Relaxed structures: P63/mmc Zr2InN(0001) on P-3m1 CaO2H2(0001)

9 cells of Zr2InN(0001) on 7 of CaO2H2(0001), with [2-1-10] along [5-4-10]; the film is strained by −4.1% and −4.1% in the plane and +2.8% along its normal. The learned potential PET-MAD placed the film on the substrate, for up to three pairs of terminations. DFT then relaxed up to 6 Å on each side of the interface, with the rest of the substrate held and the rest of the film rigid, and the same atoms of each slab alone.

The interface (28 Ca, 56 H, 18 In, 18 N, 56 O and 36 Zr atoms), relaxed in r2SCAN+rVV10:
212
Lattice="-1.7863 9.2819 0 -7.1452 -6.1879 0 0 0 48" pbc="T T F"
H -7.137 -2.073 7.385
H -3.564 -2.073 7.385
H -5.351 1.021 7.385
H -1.778 1.021 7.385
H -7.137 4.114 7.385
H -3.564 4.114 7.385
H -1.778 7.208 7.385
O -7.141 -2.071 8.343
O -3.569 -2.071 8.343
O -5.355 1.023 8.343
O -1.782 1.023 8.343
O -7.141 4.117 8.343
O -3.569 4.117 8.343
O -1.782 7.21 8.343
Ca -5.354 -3.103 9.476
Ca -7.14 -0.009 9.476
Ca -3.567 -0.009 9.476
Ca -8.926 3.085 9.476
Ca -5.354 3.085 9.476
Ca -1.781 3.085 9.476
Ca -3.567 6.179 9.476
O -7.14 -4.133 10.627
O -5.354 -1.039 10.627
O -1.781 -1.039 10.627
O -7.14 2.055 10.627
O -3.567 2.055 10.627
O -5.354 5.149 10.627
O -1.781 5.149 10.627
H -7.145 -4.136 11.588
H -5.359 -1.042 11.588
H -1.786 -1.042 11.588
H -7.145 2.052 11.588
H -3.573 2.052 11.588
H -5.359 5.146 11.588
H -1.786 5.146 11.588
H -7.147 -2.063 12.167
H -3.575 -2.063 12.167
H -5.361 1.031 12.167
H -1.788 1.031 12.167
H -7.147 4.125 12.167
H -3.575 4.125 12.167
H -1.788 7.219 12.167
O -7.145 -2.063 13.129
O -3.573 -2.063 13.129
O -5.359 1.031 13.129
O -1.786 1.031 13.129
O -7.145 4.125 13.129
O -3.573 4.125 13.129
O -1.786 7.219 13.129
Ca -5.359 -3.094 14.278
Ca -7.145 0 14.278
Ca -3.573 0 14.278
Ca 0 0 14.278
Ca -5.359 3.094 14.278
Ca -1.786 3.094 14.278
Ca -3.573 6.188 14.278
O -7.145 -4.125 15.427
O -5.359 -1.031 15.427
O -1.786 -1.031 15.427
O -7.145 2.063 15.427
O -3.573 2.063 15.427
O -5.359 5.157 15.427
O -1.786 5.157 15.427
H -7.145 -4.125 16.394
H -5.359 -1.031 16.394
H -1.786 -1.031 16.394
H -7.145 2.063 16.394
H -3.573 2.063 16.394
H -5.359 5.157 16.394
H -1.786 5.157 16.394
H -7.145 -2.063 16.891
H -3.573 -2.063 16.891
H -5.359 1.031 16.891
H -1.786 1.031 16.891
H -7.145 4.125 16.891
H -3.573 4.125 16.891
H -1.786 7.219 16.891
O -7.145 -2.063 17.858
O -3.573 -2.063 17.858
O -5.359 1.031 17.858
O -1.786 1.031 17.858
O -7.145 4.125 17.858
O -3.573 4.125 17.858
O -1.786 7.219 17.858
Ca -5.359 -3.094 19.007
Ca -7.145 0 19.007
Ca -3.573 0 19.007
Ca 0 0 19.007
Ca -5.359 3.094 19.007
Ca -1.786 3.094 19.007
Ca -3.573 6.188 19.007
O -7.145 -4.125 20.156
O -5.359 -1.031 20.156
O -1.786 -1.031 20.156
O -7.145 2.063 20.156
O -3.573 2.063 20.156
O -5.359 5.157 20.156
O -1.786 5.157 20.156
H -7.21 -4.116 21.117
H -5.523 -1.133 21.102
H -1.722 -1.099 21.116
H -7.047 2.049 21.114
H -3.598 2.132 21.117
H -5.313 5.175 21.118
H -1.835 5.28 21.112
H -7.187 4.141 21.482
H -7.311 -1.951 21.655
H -3.441 4.119 21.65
H -1.756 7.304 21.654
H -3.57 -1.654 21.837
H -5.081 0.765 21.843
H -2.095 0.913 21.864
O -7.158 4.131 22.445
O -7.126 -1.984 22.601
O -3.539 4.121 22.609
O -1.837 7.244 22.612
O -3.555 -1.869 22.777
O -5.247 0.967 22.77
O -1.915 1.015 22.805
Ca -5.348 -3.12 23.587
Ca -5.401 3.133 23.609
Ca -7.111 -6.124 23.672
Ca -7.157 0.045 23.834
Ca -3.587 6.21 23.812
Ca -1.769 3.134 23.852
Ca -3.578 0.036 24.162
O -7.083 -4.108 24.694
O -7.117 2.149 24.688
O -5.418 5.163 24.665
O -1.799 5.203 24.814
O -1.949 -1.143 25.394
O -5.413 -0.791 25.405
O -3.388 2.049 25.399
H -6.882 -3.923 25.647
H -7.343 2.217 25.649
H -5.388 4.92 25.624
H -5.793 -1.642 25.828
H -3.942 2.797 25.824
H -1.796 5.229 25.812
H -2.816 8.228 25.833
Zr -2.362 -1.324 27.599
Zr -5.405 -0.312 27.588
Zr -3.004 1.813 27.598
Zr -7.149 -5.434 27.884
Zr -4.79 -3.385 27.883
Zr -7.742 -2.348 27.902
Zr -8.351 0.774 27.916
Zr -5.973 2.831 27.898
Zr -3.6 4.868 27.896
N -4.18 -1.626 29.056
N -7.135 -0.617 29.138
N -1.819 0.406 29.061
N -4.762 1.429 29.057
N -2.411 3.482 29.123
N -3.008 6.622 29.134
N -6.56 -3.708 29.16
N -7.763 2.48 29.165
N -5.371 4.534 29.159
Zr -3.59 0.064 30.282
Zr -5.959 -1.984 30.395
Zr -6.555 1.092 30.399
Zr -1.217 2.126 30.399
Zr -4.177 3.145 30.396
Zr -1.805 5.221 30.424
Zr -4.78 6.265 30.395
Zr -2.414 8.322 30.397
Zr -7.161 4.194 30.464
In -7.158 -5.425 32.926
In -4.777 -3.363 32.926
In -7.754 -2.331 32.926
In -2.395 -1.3 32.926
In -5.372 -0.269 32.926
In -8.349 0.763 32.926
In -2.99 1.794 32.926
In -5.967 2.825 32.926
In -3.586 4.888 32.926
Zr -5.969 -1.984 35.446
Zr -3.587 0.078 35.446
Zr -6.565 1.11 35.446
Zr -1.206 2.141 35.446
Zr -4.183 3.172 35.446
Zr -7.16 4.204 35.446
Zr -1.801 5.235 35.446
Zr -4.778 6.266 35.446
Zr -2.396 8.329 35.446
N -6.564 -3.704 36.757
N -4.182 -1.641 36.757
N -7.159 -0.61 36.757
N -1.8 0.421 36.757
N -4.777 1.453 36.757
N -7.755 2.484 36.757
N -2.396 3.515 36.757
N -5.373 4.547 36.757
N -2.991 6.609 36.757
Zr -7.159 -5.422 38.039
Zr -4.777 -3.359 38.039
Zr -7.755 -2.328 38.039
Zr -2.396 -1.296 38.039
Zr -5.373 -0.265 38.039
Zr -8.35 0.766 38.039
Zr -2.991 1.798 38.039
Zr -5.968 2.829 38.039
Zr -3.586 4.892 38.039
In -5.966 -1.983 40.596
In -3.584 0.08 40.596
In -6.561 1.111 40.596
In -1.202 2.142 40.596
In -4.18 3.174 40.596
In -7.157 4.205 40.596
In -1.798 5.236 40.596
In -4.775 6.268 40.596
In -2.393 8.33 40.596

The strained slab of P63/mmc Zr2InN(0001) alone (18 In, 18 N and 36 Zr atoms), relaxed in r2SCAN+rVV10:
72
Lattice="-1.7863 9.2819 0 -7.1452 -6.1879 0 0 0 25.92" pbc="T T F"
Zr -7.174 -5.44 6.558
Zr -4.793 -3.378 6.558
Zr -7.77 -2.346 6.558
Zr -2.411 -1.315 6.558
Zr -5.388 -0.284 6.558
Zr -8.365 0.748 6.558
Zr -3.006 1.779 6.558
Zr -5.984 2.81 6.558
Zr -3.602 4.873 6.558
N -6.577 -3.716 7.854
N -4.195 -1.653 7.854
N -7.173 -0.622 7.854
N -1.814 0.41 7.854
N -4.791 1.441 7.854
N -7.768 2.472 7.854
N -2.409 3.504 7.854
N -5.386 4.535 7.854
N -3.005 6.598 7.854
Zr -5.983 -1.999 9.136
Zr -3.601 0.064 9.136
Zr -6.578 1.095 9.136
Zr -1.219 2.126 9.136
Zr -4.196 3.157 9.136
Zr -7.174 4.189 9.136
Zr -1.815 5.22 9.136
Zr -4.792 6.251 9.136
Zr -2.41 8.314 9.136
In -7.171 -5.43 11.668
In -4.789 -3.368 11.668
In -7.767 -2.336 11.668
In -2.408 -1.305 11.668
In -5.385 -0.274 11.668
In -8.362 0.757 11.668
In -3.003 1.789 11.668
In -5.98 2.82 11.668
In -3.599 4.883 11.668
Zr -5.982 -1.989 14.188
Zr -3.6 0.073 14.188
Zr -6.577 1.105 14.188
Zr -1.219 2.136 14.188
Zr -4.196 3.167 14.188
Zr -7.173 4.198 14.188
Zr -1.814 5.23 14.188
Zr -4.791 6.261 14.188
Zr -2.409 8.324 14.188
N -6.577 -3.709 15.498
N -4.195 -1.646 15.498
N -7.172 -0.615 15.498
N -1.813 0.416 15.498
N -4.79 1.447 15.498
N -7.768 2.479 15.498
N -2.409 3.51 15.498
N -5.386 4.542 15.498
N -3.004 6.604 15.498
Zr -7.172 -5.427 16.78
Zr -4.79 -3.364 16.78
Zr -7.768 -2.333 16.78
Zr -2.409 -1.301 16.78
Zr -5.386 -0.27 16.78
Zr -8.363 0.761 16.78
Zr -3.004 1.793 16.78
Zr -5.981 2.824 16.78
Zr -3.599 4.887 16.78
In -5.979 -1.988 19.337
In -3.597 0.075 19.337
In -6.574 1.106 19.337
In -1.215 2.137 19.337
In -4.193 3.169 19.337
In -7.17 4.2 19.337
In -1.811 5.231 19.337
In -4.788 6.263 19.337
In -2.406 8.325 19.337

The interface (28 Ca, 56 H, 18 In, 18 N, 56 O and 36 Zr atoms), relaxed in r2SCAN+rVV10:
212
Lattice="-1.7863 9.2819 0 -7.1452 -6.1879 0 0 0 48" pbc="T T F"
H -7.137 -2.073 7.065
H -3.564 -2.073 7.065
H -5.351 1.021 7.065
H -1.778 1.021 7.065
H -7.137 4.114 7.065
H -3.564 4.114 7.065
H -1.778 7.208 7.065
O -7.141 -2.071 8.023
O -3.569 -2.071 8.023
O -5.355 1.023 8.023
O -1.782 1.023 8.023
O -7.141 4.117 8.023
O -3.569 4.117 8.023
O -1.782 7.21 8.023
Ca -5.354 -3.103 9.156
Ca -7.14 -0.009 9.156
Ca -3.567 -0.009 9.156
Ca -8.926 3.085 9.156
Ca -5.354 3.085 9.156
Ca -1.781 3.085 9.156
Ca -3.567 6.179 9.156
O -7.14 -4.133 10.307
O -5.354 -1.039 10.307
O -1.781 -1.039 10.307
O -7.14 2.055 10.307
O -3.567 2.055 10.307
O -5.354 5.149 10.307
O -1.781 5.149 10.307
H -7.145 -4.136 11.268
H -5.359 -1.042 11.268
H -1.786 -1.042 11.268
H -7.145 2.052 11.268
H -3.573 2.052 11.268
H -5.359 5.146 11.268
H -1.786 5.146 11.268
H -7.147 -2.063 11.847
H -3.575 -2.063 11.847
H -5.361 1.031 11.847
H -1.788 1.031 11.847
H -7.147 4.125 11.847
H -3.575 4.125 11.847
H -1.788 7.219 11.847
O -7.145 -2.063 12.809
O -3.573 -2.063 12.809
O -5.359 1.031 12.809
O -1.786 1.031 12.809
O -7.145 4.125 12.809
O -3.573 4.125 12.809
O -1.786 7.219 12.809
Ca -5.359 -3.094 13.958
Ca -7.145 0 13.958
Ca -3.573 0 13.958
Ca 0 0 13.958
Ca -5.359 3.094 13.958
Ca -1.786 3.094 13.958
Ca -3.573 6.188 13.958
O -7.145 -4.125 15.107
O -5.359 -1.031 15.107
O -1.786 -1.031 15.107
O -7.145 2.063 15.107
O -3.573 2.063 15.107
O -5.359 5.157 15.107
O -1.786 5.157 15.107
H -7.145 -4.125 16.074
H -5.359 -1.031 16.074
H -1.786 -1.031 16.074
H -7.145 2.063 16.074
H -3.573 2.063 16.074
H -5.359 5.157 16.074
H -1.786 5.157 16.074
H -7.145 -2.063 16.571
H -3.573 -2.063 16.571
H -5.359 1.031 16.571
H -1.786 1.031 16.571
H -7.145 4.125 16.571
H -3.573 4.125 16.571
H -1.786 7.219 16.571
O -7.145 -2.063 17.538
O -3.573 -2.063 17.538
O -5.359 1.031 17.538
O -1.786 1.031 17.538
O -7.145 4.125 17.538
O -3.573 4.125 17.538
O -1.786 7.219 17.538
Ca -5.359 -3.094 18.687
Ca -7.145 0 18.687
Ca -3.573 0 18.687
Ca 0 0 18.687
Ca -5.359 3.094 18.687
Ca -1.786 3.094 18.687
Ca -3.573 6.188 18.687
O -7.145 -4.125 19.837
O -5.359 -1.031 19.837
O -1.786 -1.031 19.837
O -7.145 2.063 19.837
O -3.573 2.063 19.837
O -5.359 5.157 19.837
O -1.786 5.157 19.837
H -7.139 -4.13 20.8
H -5.363 -1.029 20.8
H -1.798 -1.023 20.8
H -7.142 2.045 20.8
H -3.552 2.074 20.8
H -5.374 5.157 20.8
H -1.793 5.17 20.8
H -7.168 -2.068 21.332
H -3.558 -2.048 21.362
H -1.769 1.031 21.372
H -5.317 1.058 21.353
H -7.16 4.086 21.365
H -3.585 4.157 21.377
H -1.831 7.256 21.366
O -7.154 -2.055 22.295
O -3.569 -2.047 22.325
O -5.348 1.049 22.316
O -1.782 1.041 22.335
O -7.153 4.119 22.328
O -3.577 4.146 22.34
O -1.807 7.239 22.329
Ca -5.369 -3.082 23.436
Ca -7.146 0.011 23.422
Ca -3.576 0.012 23.478
Ca -0.001 0.008 23.5
Ca -5.358 3.101 23.485
Ca -1.784 3.114 23.467
Ca -3.583 6.202 23.501
O -7.142 -4.104 24.599
O -5.375 -1.022 24.581
O -1.794 -1.014 24.623
O -7.143 2.055 24.6
O -3.564 2.074 24.599
O -5.383 5.172 24.586
O -1.771 5.176 24.595
H -5.433 -1.057 25.539
H -7.087 1.923 25.55
H -5.552 5.161 25.532
H -1.713 5.294 25.546
H -7.17 -4.104 25.559
H -1.845 -0.984 25.582
H -3.44 2.088 25.552
In -1.437 1.042 28.147
In -6.175 -3.062 28.155
In -3.795 -1.014 28.151
In -6.801 0.017 28.15
In -4.438 2.075 28.165
In -7.392 3.143 28.156
In -2.031 4.105 28.158
In -4.976 5.175 28.179
In -2.603 7.226 28.153
Zr -5.593 -1.348 30.72
Zr -3.211 0.713 30.721
Zr -6.192 1.743 30.721
Zr -0.828 2.773 30.72
Zr -3.807 3.805 30.725
Zr -6.784 4.838 30.724
Zr -1.426 5.867 30.72
Zr -4.402 6.902 30.722
Zr -2.021 8.962 30.718
N -6.784 -4.79 32.042
N -4.403 -2.725 32.042
N -7.379 -1.696 32.041
N -2.021 -0.663 32.042
N -4.999 0.368 32.041
N -7.977 1.398 32.042
N -2.615 2.429 32.042
N -5.594 3.461 32.042
N -3.212 5.524 32.042
Zr -6.191 -3.075 33.33
Zr -3.809 -1.012 33.33
Zr -6.786 0.019 33.33
Zr -1.427 1.051 33.33
Zr -4.404 2.082 33.33
Zr -7.382 3.113 33.33
Zr -2.023 4.145 33.33
Zr -5 5.176 33.33
Zr -2.618 7.239 33.33
In -5.591 -1.354 35.854
In -3.21 0.709 35.854
In -6.187 1.74 35.854
In -0.828 2.771 35.854
In -3.805 3.802 35.854
In -6.782 4.834 35.854
In -1.423 5.865 35.854
In -4.401 6.896 35.854
In -2.019 8.959 35.854
Zr -6.184 -3.071 38.363
Zr -3.802 -1.008 38.363
Zr -6.779 0.023 38.363
Zr -1.42 1.055 38.363
Zr -4.397 2.086 38.363
Zr -7.374 3.117 38.363
Zr -2.015 4.149 38.363
Zr -4.993 5.18 38.363
Zr -2.611 7.243 38.363
N -6.777 -4.789 39.624
N -4.396 -2.727 39.624
N -7.373 -1.695 39.624
N -2.014 -0.664 39.624
N -4.991 0.367 39.624
N -7.968 1.399 39.624
N -2.609 2.43 39.624
N -5.586 3.461 39.624
N -3.205 5.524 39.624
Zr -5.585 -1.35 40.934
Zr -3.203 0.712 40.934
Zr -6.181 1.744 40.934
Zr -0.822 2.775 40.934
Zr -3.799 3.806 40.934
Zr -6.776 4.837 40.934
Zr -1.417 5.869 40.934
Zr -4.394 6.9 40.934
Zr -2.013 8.963 40.934

The strained slab of P63/mmc Zr2InN(0001) alone (18 In, 18 N and 36 Zr atoms), relaxed in r2SCAN+rVV10:
72
Lattice="-1.7863 9.2819 0 -7.1452 -6.1879 0 0 0 25.92" pbc="T T F"
In -6.191 -3.076 6.56
In -3.81 -1.013 6.56
In -6.787 0.018 6.56
In -1.428 1.05 6.56
In -4.405 2.081 6.56
In -7.382 3.112 6.56
In -2.023 4.144 6.56
In -5 5.175 6.56
In -2.619 7.238 6.56
Zr -5.594 -1.349 9.124
Zr -3.212 0.714 9.124
Zr -6.189 1.745 9.124
Zr -0.83 2.777 9.124
Zr -3.807 3.808 9.124
Zr -6.785 4.839 9.124
Zr -1.426 5.871 9.124
Zr -4.403 6.902 9.124
Zr -2.021 8.965 9.124
N -6.785 -4.787 10.445
N -4.403 -2.724 10.445
N -7.38 -1.693 10.445
N -2.021 -0.661 10.445
N -4.998 0.37 10.445
N -7.976 1.401 10.445
N -2.617 2.432 10.445
N -5.594 3.464 10.445
N -3.212 5.526 10.445
Zr -6.191 -3.072 11.733
Zr -3.809 -1.01 11.733
Zr -6.786 0.022 11.733
Zr -1.427 1.053 11.733
Zr -4.405 2.084 11.733
Zr -7.382 3.115 11.733
Zr -2.023 4.147 11.733
Zr -5 5.178 11.733
Zr -2.618 7.241 11.733
In -5.592 -1.352 14.257
In -3.21 0.711 14.257
In -6.187 1.742 14.257
In -0.828 2.773 14.257
In -3.805 3.805 14.257
In -6.782 4.836 14.257
In -1.424 5.867 14.257
In -4.401 6.899 14.257
In -2.019 8.961 14.257
Zr -6.184 -3.068 16.766
Zr -3.802 -1.006 16.766
Zr -6.779 0.026 16.766
Zr -1.42 1.057 16.766
Zr -4.397 2.088 16.766
Zr -7.375 3.12 16.766
Zr -2.016 4.151 16.766
Zr -4.993 5.182 16.766
Zr -2.611 7.245 16.766
N -6.777 -4.787 18.027
N -4.396 -2.724 18.027
N -7.373 -1.693 18.027
N -2.014 -0.662 18.027
N -4.991 0.37 18.027
N -7.968 1.401 18.027
N -2.609 2.432 18.027
N -5.587 3.464 18.027
N -3.205 5.526 18.027
Zr -5.585 -1.348 19.337
Zr -3.204 0.714 19.337
Zr -6.181 1.746 19.337
Zr -0.822 2.777 19.337
Zr -3.799 3.808 19.337
Zr -6.776 4.84 19.337
Zr -1.417 5.871 19.337
Zr -4.394 6.902 19.337
Zr -2.013 8.965 19.337
